Relaxed surfaces of DyCuO2 (P63/mmc)

Miller indices refer to the conventional cell with roughly a = 3.6 Å, c = 11.4 Å. A slab's termination, or an adsorbate's site, needn't be the most stable one. Unless it was free, the lattice is the bulk crystal's, which may come from another functional.

A (10-10) slab (8 Cu, 8 Dy and 16 O atoms), relaxed in r2SCAN:
32
Lattice="3.5295 0 0 0 11.3311 0 0 0 26.5477" pbc="T T F"
O 0 6.699 7.786
Cu 0 8.498 7.813
O 0 10.297 7.786
Dy 1.765 5.885 8.736
Dy 1.765 11.112 8.736
O 0 1.032 9.678
Cu 0 2.833 9.745
O 0 4.634 9.678
O 1.765 6.683 10.777
Cu 1.765 8.498 10.778
O 1.765 10.314 10.777
Dy 0 0.101 11.744
Dy 0 5.564 11.744
O 1.765 1.032 12.811
Cu 1.765 2.833 12.824
O 1.765 4.634 12.811
O 0 6.697 13.737
Cu 0 8.498 13.724
O 0 10.299 13.737
Dy 1.765 5.767 14.804
Dy 1.765 11.23 14.804
O 0 1.017 15.771
Cu 0 2.833 15.77
O 0 4.648 15.771
Cu 1.765 8.498 16.802
O 1.765 6.697 16.87
O 1.765 10.3 16.87
Dy 0 0.219 17.811
Dy 0 5.446 17.811
Cu 1.765 2.833 18.734
O 1.765 1.034 18.762
O 1.765 4.632 18.762

A (21-30) slab (18 Cu, 18 Dy and 36 O atoms), relaxed in r2SCAN:
72
Lattice="9.3382 0 0 0 11.3311 0 0 0 25.3526" pbc="T T F"
O 0.724 6.699 7.72
O 0.724 10.297 7.72
Cu 0.728 8.498 7.752
Dy 2.607 5.752 8.286
Dy 2.607 11.245 8.286
O 4.413 1.051 8.479
Cu 4.384 2.833 8.524
O 4.413 4.614 8.479
O 6.7 6.719 8.979
Cu 6.733 8.498 9.029
O 6.7 10.278 8.979
Dy 8.68 5.967 9.265
Dy 8.68 11.029 9.265
O 1.294 1.021 9.589
Cu 1.362 2.833 9.625
O 1.294 4.645 9.589
O 3.308 6.686 10.07
Cu 3.278 8.498 10.107
O 3.308 10.31 10.07
Dy 5.389 0.13 10.234
Dy 5.389 5.536 10.234
O 7.444 1.032 10.703
O 7.444 4.633 10.703
Cu 7.465 2.833 10.757
O 0.064 6.695 11.194
Cu 0.078 8.498 11.204
O 0.064 10.301 11.194
Dy 1.998 0.151 11.62
Dy 1.998 5.515 11.62
O 4.038 1.032 11.94
O 4.038 4.634 11.94
Cu 4.035 2.833 11.952
O 6.032 6.688 12.201
Cu 6.039 8.498 12.169
O 6.032 10.309 12.201
Dy 8.004 0 12.676
Dy 8.004 5.666 12.676
O 0.638 1.022 13.151
Cu 0.631 2.833 13.183
O 0.638 4.644 13.151
O 2.632 6.697 13.412
Cu 2.635 8.498 13.4
O 2.632 10.299 13.412
Dy 4.672 5.816 13.733
Dy 4.672 11.18 13.733
Cu 6.592 2.833 14.149
O 6.606 1.03 14.159
O 6.606 4.636 14.159
O 8.564 6.698 14.65
Cu 8.543 8.498 14.596
O 8.564 10.299 14.65
Dy 1.281 5.795 15.118
Dy 1.281 11.202 15.118
Cu 3.392 2.833 15.245
O 3.362 1.021 15.282
O 3.362 4.645 15.282
Cu 5.308 8.498 15.728
O 5.376 6.686 15.764
O 5.376 10.31 15.764
Dy 7.328 0.302 16.088
Dy 7.328 5.364 16.088
Cu 9.275 2.833 16.324
O 9.308 1.053 16.374
O 9.308 4.612 16.374
Cu 2.286 8.498 16.828
O 2.257 6.717 16.874
O 2.257 10.28 16.874
Dy 4.063 0.086 17.067
Dy 4.063 5.579 17.067
O 5.946 1.034 17.633
Cu 5.943 2.833 17.601
O 5.946 4.632 17.633

A (10-11) slab (16 Cu, 16 Dy and 32 O atoms), relaxed in r2SCAN:
64
Lattice="7.059 0 0 1.7647 11.7361 0 0 0 27.1446" pbc="T T F"
Dy 7.055 0.043 7.936
O 5.295 6.593 8.397
O 1.766 6.667 8.477
Cu 1.765 8.407 8.88
O 1.593 0.738 8.978
O 5.468 0.745 8.987
Cu 5.294 8.274 9.045
Dy 3.534 5.631 9.238
Dy 7.056 5.636 9.241
O 1.763 10.177 9.274
Cu 1.645 2.469 9.448
Cu 5.417 2.472 9.475
O 5.294 9.958 9.618
O 1.769 4.221 9.821
O 5.292 4.222 9.862
Dy 3.596 10.892 10.599
Dy 6.991 10.892 10.6
O 3.521 5.905 11.404
O 7.069 5.905 11.408
O 1.764 11.634 11.835
Cu 3.521 7.661 11.864
Cu 7.069 7.661 11.868
O 5.294 11.665 11.875
Dy 1.765 4.571 12.073
Dy 5.295 4.611 12.095
Cu 7.05 1.643 12.304
O 3.512 9.402 12.339
O 7.076 9.402 12.34
Cu 3.538 1.661 12.376
O 7.05 3.383 12.829
O 3.539 3.405 12.859
Dy 5.294 10.101 13.585
Dy 1.765 10.187 13.56
O 1.756 5.147 14.286
O 5.303 5.169 14.316
Cu 1.756 6.891 14.768
Cu 5.303 6.909 14.841
O 3.547 10.886 14.806
O 7.042 10.886 14.804
Dy 7.058 3.94 15.05
Dy 3.529 3.981 15.071
Cu 1.774 0.89 15.281
Cu 5.285 0.89 15.276
O 1.765 8.623 15.269
O 5.295 8.654 15.31
O 1.774 2.647 15.74
O 5.284 2.647 15.737
Dy 3.463 9.395 16.546
Dy 7.127 9.396 16.544
O 3.526 4.331 17.323
O 7.061 4.33 17.282
O 1.765 10.33 17.527
Cu 3.649 6.083 17.697
Cu 6.936 6.079 17.669
Dy 1.76 2.92 17.906
Dy 5.297 2.916 17.904
O 5.296 10.111 17.871
Cu 7.059 0.278 18.099
O 3.701 7.814 18.167
O 6.885 7.807 18.157
Cu 3.529 0.145 18.264
O 3.529 1.885 18.667
O 7.058 1.959 18.748
Dy 5.298 8.508 19.208
